Relaxed structures: amorphous SiO2/HfO2 with an oxide layer of 75% Sc and 25% Dy

Each slab has the added oxide between SiO2 below and HfO2 above. Learned potentials melted, quenched and relaxed it. DFT then relaxed only its middle, for up to 12 steps.

A slab (Dy2Hf24O108Sc6Si24), relaxed in r2SCAN:
164
Lattice="10.5 0 0 0 10.5 0 0 0 29" pbc="T T F"
O 0.8 4.905 5.285
O 2.121 7.28 5.269
O 0.813 2.128 5.63
O 10.127 7.461 5.64
O 3.674 9.359 5.574
O 4.831 1.484 5.678
O 3.021 3.514 5.745
Si 0.868 6.426 5.852
O 6.137 9.443 5.909
Si 1.425 3.586 6.033
O 0.05 10.174 6.043
Si 3.241 7.932 6.24
Si 4.831 10.38 6.152
Si 4.372 2.923 6.434
O 5.405 4.219 6.418
O 4.287 6.705 6.425
Si 9.913 8.779 6.593
O 6.742 6.724 6.661
Si 0.687 0.964 6.78
O 8.355 8.876 6.823
Si 6.857 8.357 6.905
Si 5.452 5.758 7.032
O 2.126 0.716 7.523
O 1.055 6.288 7.471
O 1.073 3.748 7.608
O 4.603 10.493 7.745
O 2.691 8.242 7.758
O 10.264 1.556 8.004
O 4.023 2.496 7.977
O 0.096 8.623 8.056
Si 3.498 0.993 8.375
Si 1.317 7.613 8.361
O 6.269 8.581 8.391
O 5.309 5.519 8.638
Si 0.381 2.865 8.763
Si 5.627 7.212 9.327
O 1.544 2.401 9.75
O 9.849 3.674 9.698
O 1.546 7.336 9.936
O 3.455 0.749 9.959
O 4.157 7.47 9.957
O 6.616 7.232 10.61
Si 2.344 1.545 10.845
Si 2.888 6.952 10.808
O 2.875 5.381 11.193
O 9.404 5.731 11.174
Si 9.826 4.167 11.252
O 1.452 0.483 11.615
O 3.032 2.695 11.764
O 9.89 8.296 11.838
O 0.777 4.044 12.012
O 8.782 3.318 12.098
Si 2.387 4.139 12.149
O 2.715 7.899 12.133
Si 6.36 7.352 12.222
Sc 1.08 9.183 12.165
Si 9.322 6.884 12.3
O 5.171 6.325 12.644
O 7.805 7.01 12.895
O 5.805 8.736 12.913
O 7.576 1.183 13.034
O 6.284 3.534 12.954
Si 7.7 2.784 13.195
O 10.241 6.307 13.528
O 2.964 4.357 13.669
Sc 3.963 7.712 13.809
Sc 5.087 4.657 13.869
O 0.973 9.586 14.142
Sc 6.883 10.217 14.055
O 10.141 1.525 14.733
O 8.196 3.3 14.69
Si 0.626 6.246 14.842
O 2.125 6.866 14.761
O 8.878 9.66 14.758
Si 10.315 10.465 14.896
O 4.98 6.467 15.222
O 3.617 9.015 15.208
O 6.14 1.026 15.347
O 4.843 3.522 15.561
O 0.513 4.785 15.595
O 6.699 8.659 15.65
Dy 2.509 3.429 15.831
O 0.014 7.349 15.918
Si 5.208 2.042 16.12
Hf 9.577 3.064 16.058
Si 6.044 7.25 16.117
Hf 1.963 8.639 16.088
O 7.491 6.448 16.249
Hf 8.677 8.275 16.293
O 3.672 1.492 16.394
O 0.309 10.037 16.435
O 0.855 2.418 16.774
O 9.034 1.784 17.668
O 5.758 2.059 17.703
O 2.289 7.211 17.657
O 5.594 7.29 17.703
O 9.034 4.44 17.779
O 2.469 4.454 17.833
O 8.625 9.562 17.814
O 2.413 9.738 17.842
O 9.118 7.117 18.044
Hf 0.439 0.837 18.145
O 5.705 4.789 18.111
Dy 0.485 5.889 18.064
O 5.638 9.986 18.136
Sc 7.331 0.635 18.343
Hf 3.963 0.692 18.346
Sc 3.949 5.909 18.342
Hf 7.43 5.884 18.324
O 2.188 1.555 18.656
Hf 9.097 3.252 19.515
Hf 5.707 3.354 19.533
Hf 2.215 8.505 19.493
Hf 2.173 3.314 19.587
Hf 9.157 8.533 19.572
Hf 5.643 8.588 19.558
O 0.212 2.178 19.728
O 4.135 2.177 19.745
O 7.387 2.163 19.708
O 3.936 7.405 19.709
O 7.301 7.375 19.709
O 0.495 7.459 19.662
O 0.298 9.966 19.761
O 0.471 4.66 19.898
O 3.871 4.686 20.006
O 7.518 4.701 19.994
O 3.866 9.924 20.025
O 7.449 9.922 20.037
O 2.167 3.558 21.639
O 5.664 3.56 21.641
O 9.166 3.554 21.643
O 2.166 8.806 21.655
O 5.665 8.807 21.655
O 9.165 8.803 21.654
O 2.167 0.832 21.843
O 5.669 0.832 21.845
O 9.167 0.827 21.848
O 2.166 6.084 21.84
O 5.671 6.084 21.845
O 9.168 6.082 21.841
Hf 0.417 4.969 22.125
Hf 3.917 4.972 22.125
Hf 7.419 4.97 22.128
Hf 0.418 10.218 22.139
Hf 3.917 10.219 22.139
Hf 7.416 10.217 22.141
Hf 2.168 2.308 23.224
Hf 5.668 2.308 23.226
Hf 9.168 2.303 23.227
Hf 2.167 7.551 23.234
Hf 5.669 7.553 23.236
Hf 9.169 7.55 23.234
O 0.42 3.598 23.596
O 3.913 3.6 23.596
O 7.413 3.597 23.598
O 0.417 8.845 23.61
O 3.916 8.845 23.61
O 7.412 8.844 23.612
O 0.418 1.16 23.657
O 3.918 1.161 23.655
O 7.417 1.159 23.66
O 0.417 6.404 23.656
O 3.917 6.405 23.654
O 7.423 6.404 23.659

A slab (Dy2Hf24O108Sc6Si24), relaxed in r2SCAN:
164
Lattice="10.5 0 0 0 10.5 0 0 0 29" pbc="T T F"
O 8.537 1.519 5.353
O 7.627 9.33 5.389
O 7.318 6.586 5.455
O 8.149 4.062 5.628
O 9.685 7.836 5.585
O 0.241 3.421 5.695
O 1.026 5.926 5.859
Si 9.214 2.897 6.012
O 5.529 4.662 6
Si 8.112 7.9 6.019
Si 7.677 0.293 6.083
O 2.837 4.144 6.247
Si 7.079 5.138 6.189
Si 0.442 7.311 6.438
O 6.146 0.677 6.517
Si 1.261 4.443 6.497
O 1.574 8.473 6.703
Si 4.309 4.074 6.925
O 4.557 2.524 7.238
O 8.451 0.153 7.501
O 9.367 2.627 7.61
O 7.882 7.853 7.64
Si 5.653 1.527 7.836
O 7.405 5.312 7.781
O 10.353 6.924 7.888
O 3.285 7.091 8.001
O 0.984 4.418 8.116
Si 2.449 8.462 8.087
Si 8.473 1.536 8.37
O 7.002 2.208 8.439
O 4.376 4.827 8.36
O 3.362 9.729 8.435
Si 7.291 6.694 8.629
O 5.745 7.101 8.777
Si 0.123 5.606 8.854
Si 4.351 6.326 8.936
O 5.026 0.853 9.177
O 9.197 5.024 9.463
O 1.538 8.382 9.453
Si 4.332 10.026 9.758
O 9.015 1.485 9.89
O 7.801 7.26 10.042
O 5.633 9.164 10.344
O 0.723 5.722 10.397
O 3.991 6.424 10.515
Si 7.035 8.475 10.864
Si 1.834 8.936 10.949
O 3.133 9.973 10.886
Si 9.852 4.994 10.988
O 8.209 9.572 11.101
Si 8.926 2.151 11.376
O 9.91 3.461 11.502
O 0.448 9.54 11.518
O 7.429 2.6 11.788
O 9.094 5.942 12.034
Si 3.377 6.47 12.041
O 2.321 7.787 12.003
Si 9.467 9.891 12.085
O 6.847 7.638 12.237
O 9.46 0.984 12.375
O 6.629 5.027 12.406
O 2.751 5.062 12.442
Si 7.624 6.257 12.639
Si 6.725 3.471 12.991
O 4.277 6.935 13.327
O 5.244 2.99 13.423
O 9.231 9.053 13.469
O 4.362 10.358 13.805
Sc 3.576 4.116 13.963
O 2.581 2.326 14.076
O 7.97 6.614 14.2
Sc 3.178 8.537 14.16
O 7.55 3.523 14.356
Si 3.301 0.925 14.483
Si 8.385 8.188 14.585
O 2.066 10.391 14.697
O 1.475 7.868 14.915
O 6.943 8.721 15.001
O 4.896 4.679 15.525
O 2.312 4.681 15.592
Dy 5.883 6.654 15.581
Sc 0.437 9.632 15.609
Sc 5.625 10.138 15.563
O 10.016 0.968 15.736
Dy 0.773 2.861 15.66
Sc 6.129 2.926 15.673
O 6.98 1.094 15.844
O 4.214 1.279 15.816
O 10.099 4.698 15.849
O 9.424 8.113 15.791
O 4.367 8.297 15.787
Sc 0.952 6.234 15.905
Hf 8.539 1.31 17.137
O 7.556 3.266 17.174
O 2.282 2.669 17.325
Hf 3.53 4.661 17.338
O 7.669 6.459 17.306
O 2.455 6.581 17.377
O 0.139 9.463 17.543
O 10.067 2.828 17.645
O 4.926 3.018 17.62
O 4.972 6.376 17.581
O 8.027 9.871 17.611
O 2.684 9.966 17.606
O 5.231 9.983 17.605
Hf 9.073 4.702 17.715
O 10.346 6.447 17.691
Hf 3.77 8.226 17.897
Hf 3.765 1.2 17.952
Hf 9.038 8.134 17.959
O 7.527 1.359 19.005
O 2.298 4.611 18.992
Hf 1.033 2.798 19.123
Hf 6.371 3.08 19.108
Hf 6.385 6.379 19.111
Hf 6.574 9.995 19.133
Hf 1.242 6.398 19.183
Hf 1.215 9.944 19.171
O 7.62 4.72 19.257
O 7.542 8.122 19.349
O 2.371 1.221 19.414
O 2.336 8.139 19.375
O 10.302 4.641 19.514
O 5.036 8.183 19.51
O 10.373 1.072 19.572
O 5.07 1.186 19.558
O 5.081 4.715 19.595
O 10.278 8.135 19.631
O 0.964 2.906 21.245
O 6.211 2.91 21.224
O 0.962 6.41 21.247
O 6.209 6.415 21.226
O 0.964 9.912 21.246
O 6.209 9.921 21.222
O 3.682 2.913 21.428
O 8.937 2.907 21.432
O 3.68 6.414 21.424
O 8.937 6.411 21.435
O 3.68 9.914 21.426
O 8.936 9.91 21.43
Hf 4.799 1.164 21.707
Hf 10.054 1.159 21.727
Hf 4.798 4.664 21.707
Hf 10.051 4.659 21.729
Hf 4.797 8.165 21.705
Hf 10.053 8.162 21.729
Hf 2.219 2.91 22.826
Hf 7.459 2.909 22.813
Hf 2.219 6.412 22.827
Hf 7.46 6.412 22.814
Hf 2.219 9.912 22.827
Hf 7.46 9.912 22.811
O 0.923 1.163 23.204
O 3.368 1.161 23.244
O 6.167 1.168 23.183
O 8.609 1.158 23.245
O 0.922 4.661 23.203
O 3.366 4.663 23.242
O 6.166 4.666 23.181
O 8.606 4.659 23.245
O 0.923 8.163 23.204
O 3.367 8.162 23.243
O 6.167 8.171 23.176
O 8.607 8.162 23.247

A slab (Dy2Hf24O108Sc6Si24), relaxed in r2SCAN:
164
Lattice="10.5 0 0 0 10.5 0 0 0 29" pbc="T T F"
O 0.289 7.352 5.335
O 8.168 8.371 5.334
O 7.539 0.433 5.494
O 8.546 5.795 5.543
O 2.95 8.216 5.54
O 5.524 9.154 5.465
O 7.878 3.098 5.869
Si 9.219 7.242 5.868
Si 7.068 9.426 5.936
O 3.415 0.221 6.196
O 10.325 4.081 6.24
Si 4.06 9.236 6.195
O 9.895 1.526 6.263
Si 1.636 7.568 6.262
Si 8.265 1.59 6.371
O 1.94 2.366 6.389
Si 8.732 4.411 6.362
Si 0.412 2.685 6.805
O 2.099 6.208 7.035
Si 2.875 1.327 7.24
O 9.375 7.399 7.486
O 1.203 8.597 7.452
O 7.112 9.356 7.568
O 4.313 8.902 7.746
O 7.849 1.303 7.95
O 4.19 2.051 7.886
O 8.316 4.594 7.906
Si 10.303 8.498 8.249
O 9.588 9.929 8.199
O 1.874 0.763 8.43
O 0.317 2.795 8.434
O 5.764 4.244 8.435
O 3.12 4.274 8.46
Si 2.657 5.803 8.509
Si 8.041 10.284 8.535
Si 4.426 3.384 8.788
O 3.954 6.67 8.965
Si 7.239 4.427 9.072
Si 4.028 8.259 9.216
Si 0.943 1.679 9.471
O 1.536 6.078 9.63
O 10.477 8.126 9.814
O 2.56 8.565 9.877
O 7.566 3.106 9.957
O 7.332 5.648 10.125
O 7.897 10.362 10.143
O 10.397 0.737 10.268
O 4.505 2.968 10.314
Si 1.379 7.53 10.338
O 5.11 8.628 10.386
O 1.732 2.477 10.669
O 4.293 0.39 11.212
Si 9.108 0.365 11.184
Si 4.614 1.932 11.519
Si 7.46 2.757 11.505
Si 7.868 5.707 11.663
O 9.442 5.46 11.837
Si 4.84 9.46 11.773
O 8.691 1.8 11.899
O 6.151 1.953 11.946
O 1.447 7.334 11.927
Si 1.942 2.407 12.3
O 9.217 9.755 12.324
O 7.306 4.183 12.373
O 7.257 6.974 12.39
O 3.571 2.462 12.633
O 3.55 8.855 12.59
O 1.373 0.992 12.804
O 6.002 9.611 12.913
Si 2.651 7.563 12.996
O 1.484 3.767 13.099
O 3.436 6.216 13.283
Sc 7.966 8.588 13.303
Sc 10.327 4.871 13.47
O 9.353 7.283 14.145
Sc 1.913 10.288 14.238
O 9.232 3.427 14.305
O 1.867 8.174 14.287
O 6.328 1.941 14.555
Hf 7.256 3.637 14.594
Sc 2.815 4.908 14.579
Sc 5.857 0.128 14.837
O 0.994 5.673 15.032
O 3.745 0.305 15.088
O 6.534 5.416 15.068
O 7.779 9.854 15.137
O 1.281 1.62 15.358
Hf 0.194 7.539 15.399
Dy 9.56 1.6 15.715
O 0.538 9.631 15.714
O 3.655 3.473 15.815
O 4.135 5.975 16.041
Si 5.711 6.377 16.063
O 6.223 7.889 16.142
Hf 2.904 1.649 16.321
O 7.805 3.131 16.433
O 9.537 8.003 17.093
Hf 7.603 9.217 17.106
O 6.245 0.185 17.373
O 9.199 0.101 17.619
O 10.193 2.435 17.556
Hf 4.051 4.428 17.639
O 5.987 5.659 17.605
O 2.204 0.261 17.668
O 2.228 5.41 17.812
Hf 0.531 9.639 17.781
O 9.39 4.995 17.929
O 2.64 2.888 18.106
Hf 7.496 4.133 18.123
O 5.496 3.067 18.234
Hf 0.699 4.033 18.39
O 1.022 7.978 18.754
O 7.357 8.001 18.765
Hf 6.018 1.241 19.146
Dy 9.366 6.819 19.132
O 4.131 7.849 19.069
Hf 9.419 1.452 19.315
O 7.783 2.65 19.335
Hf 2.488 6.751 19.335
Sc 2.288 1.35 19.422
Hf 5.823 6.885 19.38
O 0.526 0.092 19.686
O 4.205 0.6 19.73
O 4.175 5.336 19.666
O 7.677 0.204 19.813
O 0.575 2.723 19.842
O 0.689 5.516 19.83
O 7.493 5.498 19.761
O 2.392 1.397 21.433
O 5.889 1.393 21.432
O 9.392 1.391 21.432
O 2.385 6.645 21.427
O 5.891 6.642 21.429
O 9.394 6.642 21.43
O 2.39 4.118 21.623
O 5.892 4.117 21.623
O 9.391 4.113 21.619
O 2.392 9.37 21.624
O 5.891 9.366 21.621
O 9.392 9.366 21.62
Hf 0.64 5.236 21.912
Hf 4.141 5.234 21.911
Hf 7.643 5.233 21.912
Hf 0.642 10.486 21.915
Hf 4.142 10.487 21.916
Hf 7.642 10.484 21.914
Hf 5.891 2.649 23.015
Hf 9.391 2.649 23.014
Hf 2.391 2.651 23.016
Hf 2.39 7.899 23.012
Hf 5.891 7.899 23.011
Hf 9.391 7.898 23.012
O 0.641 1.358 23.387
O 4.142 1.359 23.388
O 7.641 1.357 23.383
O 0.639 3.8 23.441
O 4.14 3.801 23.441
O 7.643 3.8 23.442
O 0.641 6.607 23.385
O 4.137 6.609 23.379
O 7.643 6.607 23.382
O 0.64 9.05 23.441
O 4.141 9.049 23.441
O 7.64 9.048 23.441

A slab (Dy2Hf24O108Sc6Si24), relaxed in r2SCAN:
164
Lattice="10.5 0 0 0 10.5 0 0 0 29" pbc="T T F"
O 8.62 4.161 5.266
O 0.747 5.16 5.423
O 5.714 4.137 5.458
O 2.702 7.331 5.551
O 5.277 7.773 5.737
O 3.892 2.138 5.885
Si 7.195 4.681 5.936
O 7.341 6.293 5.875
Si 10.064 4.243 6.085
Si 2.022 5.938 6.14
O 3.81 9.864 6.063
O 3.202 4.806 6.174
Si 4.367 3.67 6.308
Si 3.845 8.242 6.305
O 0.061 2.708 6.434
O 7.486 8.92 6.523
Si 6.628 7.547 6.591
O 9.301 0.423 6.704
Si 3.911 0.792 6.843
O 9.757 8.275 7.437
Si 8.727 9.537 7.355
O 7.202 4.192 7.474
O 9.688 4.899 7.536
O 1.394 6.51 7.523
Si 9.943 1.676 7.558
O 5.21 1.019 7.839
O 2.667 0.768 7.854
O 4.679 3.568 7.897
O 3.847 7.892 7.909
O 6.277 7.185 8.158
Si 0.535 7.675 8.243
Si 8.517 4.153 8.393
O 8.979 2.593 8.51
O 1.433 8.998 8.487
O 0.371 0.977 8.69
Si 5.148 2.332 8.826
O 8.257 10.079 8.805
Si 1.675 0.043 8.891
Si 4.896 7.31 9.016
O 8.316 5.15 9.645
O 10.415 7 9.605
O 6.423 2.855 9.713
O 4.532 5.902 9.743
O 4.101 2.037 10.002
O 4.984 8.433 10.197
Si 9.661 5.775 10.423
Si 8.382 10.151 10.427
O 2.133 10.454 10.411
O 1.627 2.571 10.458
O 0.026 4.491 10.661
O 6.938 0.325 10.783
O 9.563 0.557 10.946
Sc 10.224 2.519 10.909
Si 3.06 2.682 11.034
O 8.279 8.698 11.194
Si 6.638 3.077 11.32
Si 4.621 5.375 11.273
O 3.511 4.204 11.503
O 8.184 2.955 11.693
O 6.013 4.595 11.73
O 9.095 6.357 11.846
Si 4.682 8.443 11.785
Si 2.429 10.452 11.967
O 4.735 6.804 12.162
O 3.234 9.049 12.183
Si 6.423 0.449 12.291
O 3.06 1.515 12.312
O 5.805 1.98 12.259
Si 8.59 7.744 12.474
O 5.597 9.557 12.572
O 0.028 2.38 12.952
O 1.311 10.433 13.103
O 7.581 0.48 13.45
O 7.325 7.52 13.527
O 9.591 8.482 13.515
Sc 8.683 2.299 13.595
Sc 1.663 1.978 13.928
Dy 6.19 5.576 14.072
O 7.45 3.748 14.256
O 4.076 5.397 14.354
O 1.785 6.948 14.424
O 1.746 4.053 14.511
Dy 0.837 8.944 14.595
Sc 7.847 9.39 14.732
Si 2.542 5.551 14.776
O 2.154 0.797 15.519
O 9.577 2.474 15.635
O 9.55 10.061 15.653
O 6.431 9.909 15.966
Sc 7.925 3.712 16.168
O 6.491 5.343 16.218
Sc 0.626 3.989 16.26
O 9.481 5.127 16.449
O 2.312 5.463 16.427
Hf 9.579 0.926 17.147
O 7.602 1.859 17.292
Hf 2.63 0.794 17.441
O 0.947 2.287 17.412
O 4.509 1.69 17.57
Hf 6.102 0.29 17.678
O 4.074 9.729 17.765
O 0.866 10.138 17.84
O 4.347 4.279 17.991
O 8.107 10.023 18.038
Hf 6.054 5.446 18.139
O 7.803 4.246 18.163
O 0.8 4.752 18.262
Hf 2.804 5.609 18.344
Hf 9.359 5.64 18.391
O 4.607 6.798 18.499
O 7.526 6.771 18.7
O 9.909 7.527 18.758
O 2.26 7.422 19.008
O 9.605 1.889 19.167
O 2.566 1.884 19.319
Hf 4.413 2.818 19.39
Hf 0.849 3.032 19.417
Hf 4.123 8.562 19.353
Hf 8.051 8.61 19.391
Hf 0.842 8.856 19.392
Hf 7.795 2.762 19.507
O 6.139 1.642 19.561
O 6.067 9.326 19.628
O 6.06 4.26 19.937
O 2.63 4.365 19.959
O 9.546 4.371 19.995
O 2.598 9.729 20.02
O 9.626 9.682 20.077
O 0.84 3.155 21.587
O 4.338 3.16 21.585
O 7.847 3.155 21.587
O 0.843 8.404 21.595
O 4.342 8.409 21.592
O 7.851 8.404 21.596
O 0.839 0.432 21.79
O 4.34 0.434 21.784
O 7.843 0.431 21.789
O 0.842 5.683 21.788
O 4.343 5.687 21.78
O 7.844 5.684 21.784
Hf 2.592 4.572 22.068
Hf 6.092 4.574 22.068
Hf 9.593 4.57 22.073
Hf 2.589 9.821 22.077
Hf 6.091 9.822 22.076
Hf 9.593 9.819 22.081
Hf 0.84 1.91 23.175
Hf 4.34 1.91 23.169
Hf 7.841 1.907 23.173
Hf 0.843 7.155 23.179
Hf 4.344 7.157 23.174
Hf 7.846 7.154 23.178
O 2.589 3.205 23.543
O 6.089 3.204 23.539
O 9.59 3.204 23.548
O 6.094 8.453 23.548
O 2.591 0.764 23.599
O 6.089 0.764 23.597
O 9.589 0.762 23.603
O 2.596 6.01 23.596
O 6.093 6.01 23.596
O 9.592 6.009 23.601
O 2.591 8.453 23.551
O 9.596 8.451 23.558

A slab (Dy2Hf24O108Sc6Si24), relaxed in r2SCAN:
164
Lattice="10.5 0 0 0 10.5 0 0 0 29" pbc="T T F"
O 6.755 5.609 5.373
O 3.919 6.022 5.363
O 9.316 6.219 5.38
O 10.026 8.776 5.38
O 8.464 3.611 5.548
O 1.366 6.71 5.546
O 8.96 0.891 5.762
Si 8.218 5.173 5.947
Si 10.4 7.28 5.947
Si 5.292 5.45 6.047
O 2.693 2.35 6.06
O 5.055 3.831 6.114
O 0.951 0.298 6.227
Si 9.948 10.167 6.23
Si 2.692 6.386 6.397
Si 8.991 2.382 6.466
Si 4.161 2.634 6.732
O 0.071 2.704 6.739
O 4.995 1.237 6.755
Si 1.38 1.749 6.825
O 3.12 7.67 7.291
O 5.401 6.365 7.413
O 5.299 9.043 7.366
O 2.547 5.173 7.491
O 8.339 5.241 7.566
O 10.437 7.407 7.578
O 9.418 9.768 7.728
O 8.08 2.36 7.82
Si 5.199 0.071 7.881
Si 4.609 7.704 7.949
O 3.86 3.095 8.254
O 1.715 1.569 8.389
O 6.625 0.3 8.588
Si 9.597 8.398 8.578
Si 3.162 4.442 8.818
O 8.208 7.57 8.847
O 3.906 0.121 8.859
Si 7.179 1.785 8.996
Si 8.342 5.941 9.006
O 6.071 2.95 9.059
Si 2.672 0.915 9.54
O 4.453 7.908 9.492
O 4.491 4.989 9.61
O 7.024 5.38 9.74
Si 5.893 4.274 9.96
O 9.575 5.559 9.989
O 10.328 8.639 9.993
O 2.127 4.164 10.069
O 1.688 10.428 10.36
O 7.854 1.805 10.464
O 3.223 1.954 10.668
Si 4.665 7.766 11.057
Si 0.581 9.546 11.103
O 6.24 7.617 11.32
Si 2.517 3.237 11.387
O 6.182 3.685 11.48
Si 9.427 5.316 11.605
O 3.849 6.504 11.575
Si 7.516 2.784 11.752
O 8.872 3.771 11.835
O 4.052 9.111 11.805
O 10.009 10.353 12.009
O 8.367 6.374 12.221
O 1.414 8.584 12.169
O 1.368 2.66 12.406
O 0.311 5.426 12.389
O 3.375 3.959 12.593
Si 6.977 7.106 12.682
Si 2.889 8.889 12.898
O 7.732 1.913 13.056
Dy 9.921 1.935 13.112
Sc 4.151 5.799 13.316
O 6.041 6.121 13.542
O 7.286 8.46 13.477
Sc 8.944 9.388 13.59
O 3.089 7.561 13.767
Dy 1.061 6.683 13.896
O 2.64 10.113 13.93
Hf 2.299 3.313 14.349
O 9.928 7.92 14.406
O 9.751 0.425 14.65
O 3.593 1.86 14.64
O 2.652 5.246 14.806
O 0.278 3.191 14.886
Si 3.513 0.331 15.122
O 4.832 9.98 15.442
O 8.009 9.19 16.034
O 8.185 5.535 16.106
O 0.324 5.834 16.093
Sc 9.235 7.376 16.195
Hf 9.588 4.082 16.37
O 2.822 7.479 16.354
Hf 9.374 0.134 16.542
O 2.595 0.347 16.541
O 2.697 3.503 16.54
O 8.599 2.187 16.663
Sc 6.137 9.299 16.699
O 0.03 8.915 16.949
Hf 2.257 5.625 16.959
Hf 2.017 8.849 17.407
Hf 2.012 2.102 17.748
O 5.879 7.457 17.696
O 5.91 0.538 17.843
O 0.407 0.833 17.791
O 0.611 3.746 17.822
Sc 7.149 5.662 17.889
O 6.103 3.777 17.951
Hf 7.292 2.119 18.309
O 8.61 4.277 18.308
O 8.74 7.048 18.308
O 1.403 7.106 18.341
O 8.411 0.109 18.407
O 3.645 5.57 18.574
O 3.529 9.163 18.798
O 3.494 1.989 19.02
Hf 4.779 7.375 19.334
Sc 4.753 3.949 19.379
Hf 10.281 7.358 19.439
Hf 4.754 0.334 19.464
Hf 9.938 0.536 19.567
Hf 10.042 3.766 19.574
O 8.701 2.199 19.784
O 5.939 5.73 19.9
O 0.434 9.228 19.933
O 5.934 2.044 19.987
O 0.794 2.142 19.957
O 5.785 9.1 20.017
O 0.365 5.552 20.065
O 4.685 0.38 21.633
O 9.936 0.385 21.631
O 4.689 3.881 21.634
O 9.939 3.886 21.632
O 4.691 7.386 21.636
O 9.942 7.378 21.634
O 1.96 0.38 21.827
O 7.21 0.381 21.83
O 1.964 3.881 21.829
O 7.214 3.882 21.828
O 1.969 7.38 21.827
O 7.216 7.379 21.829
Hf 0.846 2.131 22.114
Hf 6.096 2.131 22.117
Hf 0.848 5.631 22.118
Hf 6.1 5.63 22.118
Hf 0.849 9.128 22.114
Hf 6.097 9.129 22.118
Hf 3.431 0.379 23.216
Hf 8.681 0.381 23.215
Hf 3.432 3.878 23.217
Hf 8.683 3.881 23.217
Hf 3.435 7.379 23.219
Hf 8.685 7.379 23.218
O 2.282 2.128 23.643
O 4.723 2.13 23.586
O 7.533 2.132 23.644
O 9.973 2.133 23.583
O 2.285 5.63 23.647
O 4.726 5.628 23.587
O 7.536 5.63 23.646
O 9.977 5.63 23.589
O 2.284 9.128 23.643
O 4.726 9.131 23.591
O 7.535 9.129 23.644
O 9.975 9.133 23.582

A slab (Dy2Hf24O108Sc6Si24), relaxed in r2SCAN:
164
Lattice="10.5 0 0 0 10.5 0 0 0 29" pbc="T T F"
O 10.09 9.16 5.317
O 9.346 1.275 5.401
O 10.116 6.56 5.386
O 9.196 4.045 5.532
O 2.081 8.043 5.626
Si 0.441 7.893 5.898
O 7.469 5.895 6.067
Si 9.2 10.285 6.093
Si 9.087 5.543 6.178
O 4.703 9.292 6.216
O 7.614 9.796 6.189
Si 9.341 2.633 6.322
O 5.853 1.203 6.383
O 4.55 5.86 6.373
Si 3.198 8.731 6.698
Si 6.062 10.117 6.728
O 5.995 3.833 6.844
Si 6.083 5.442 6.84
O 0.166 2.857 7.224
Si 6.465 2.39 7.326
O 8.076 2.392 7.301
O 2.293 9.936 7.293
O 0.282 7.858 7.54
O 10.027 10.475 7.498
O 1.754 5.787 7.641
Si 3.392 6.002 7.574
O 9.614 5.577 7.754
O 3.493 7.612 7.851
Si 1.002 10.329 8.192
O 6.267 6.156 8.283
O 6.15 9.936 8.345
Si 0.398 6.431 8.35
O 3.85 4.76 8.544
O 1.461 1.271 8.774
O 6.029 2.026 8.844
Si 0.568 2.601 8.766
O 1.536 3.76 9.293
Si 6.485 0.597 9.487
O 9.675 2.549 9.551
O 0.85 9.486 9.629
Si 6.273 6.842 9.719
O 8.082 0.474 9.783
Si 3.047 4.031 9.814
O 4.99 7.805 9.819
O 0.35 6.13 9.908
O 7.536 7.79 10.162
O 3.705 2.664 10.281
Si 9.029 1.524 10.591
O 6.215 5.629 10.803
O 5.83 0.65 10.964
Si 4.011 8.315 10.958
O 2.59 7.514 11.065
O 3.54 9.839 11.078
O 2.94 4.985 11.158
O 8.79 5.242 11.151
Si 10.403 5.198 11.215
Si 0.362 9.66 11.185
O 10.238 0.682 11.318
O 9.676 8.554 11.435
Sc 4.002 1.239 11.499
Si 8.136 8.205 11.623
O 0.301 3.732 11.685
O 8.277 2.22 11.812
Si 7.383 5.418 11.893
Si 2.286 6.209 11.979
O 0.707 6.12 12.319
O 4.679 7.904 12.381
O 7.371 9.292 12.535
O 1.331 9.595 12.476
O 7.662 6.916 12.628
Dy 6.98 0.882 13.019
O 6.964 4.429 13.049
Dy 10.146 2.521 13.339
Sc 2.98 9.056 13.341
O 4.057 2.16 13.352
O 2.897 6.53 13.47
O 4.886 10.053 13.566
Sc 6.074 8.102 13.73
O 8.851 0.968 14.156
O 1.626 2.224 14.441
Si 3.164 2.754 14.547
O 5.35 6.142 14.564
O 8.912 3.646 14.828
Si 3.752 5.932 14.755
O 3.335 4.349 14.89
Hf 7.311 4.857 14.976
O 6.451 1.167 15.155
O 2.826 9.81 15.22
Hf 4.849 0.138 15.472
O 5.943 8.848 15.621
Sc 8.312 1.853 15.795
O 7.737 6.552 15.929
O 3.185 6.89 15.944
O 3.567 2.013 16.017
O 6.592 3.498 16.148
Sc 1.597 0.802 16.191
O 10.281 1.631 16.505
Hf 6.956 7.882 17.132
Hf 3.189 8.29 17.346
O 4.405 10.052 17.423
O 1.552 9.592 17.544
O 8.268 9.235 17.602
O 1.491 4.304 17.706
O 4.842 4.615 17.745
O 8.537 3.96 17.933
O 7.473 1.414 18.045
Hf 3.247 3.293 17.957
O 5.033 7.626 17.988
Sc 10.398 2.902 18.086
Hf 6.562 3.189 18.091
O 1.953 1.701 18.182
O 4.828 2.092 18.726
O 7.013 6.618 18.828
O 10.164 6.57 18.833
O 2.867 6.879 18.859
Hf 8.471 10.455 19.125
O 10.055 1.314 19.223
Hf 4.972 5.954 19.183
Hf 1.208 0.059 19.276
Hf 4.896 0.173 19.255
Hf 8.608 5.461 19.274
Hf 1.329 5.618 19.261
O 3.159 4.313 19.738
O 10.284 4.196 19.826
O 6.592 4.332 19.774
O 10.152 9.39 19.795
O 6.597 9.743 19.75
O 3.162 9.767 19.759
O 1.402 0.266 21.401
O 4.914 0.261 21.406
O 8.414 0.265 21.403
O 1.397 5.513 21.399
O 4.913 5.51 21.4
O 8.402 5.516 21.401
O 1.403 2.99 21.592
O 4.906 2.984 21.59
O 8.403 2.989 21.594
O 1.408 8.24 21.588
O 4.911 8.237 21.593
O 8.409 8.238 21.599
Hf 3.154 4.103 21.88
Hf 6.655 4.107 21.884
Hf 10.152 4.108 21.883
Hf 3.159 9.356 21.885
Hf 6.662 9.356 21.888
Hf 10.159 9.36 21.885
Hf 1.403 1.523 22.984
Hf 4.907 1.522 22.985
Hf 8.406 1.522 22.985
Hf 1.405 6.773 22.979
Hf 4.908 6.77 22.982
Hf 8.408 6.77 22.986
O 3.155 5.481 23.344
O 3.156 0.231 23.352
O 6.662 0.232 23.357
O 10.159 0.232 23.359
O 3.155 2.672 23.41
O 6.652 2.673 23.414
O 10.154 2.674 23.412
O 6.657 5.481 23.358
O 10.152 5.482 23.354
O 3.156 7.92 23.41
O 6.656 7.922 23.415
O 10.162 7.923 23.412
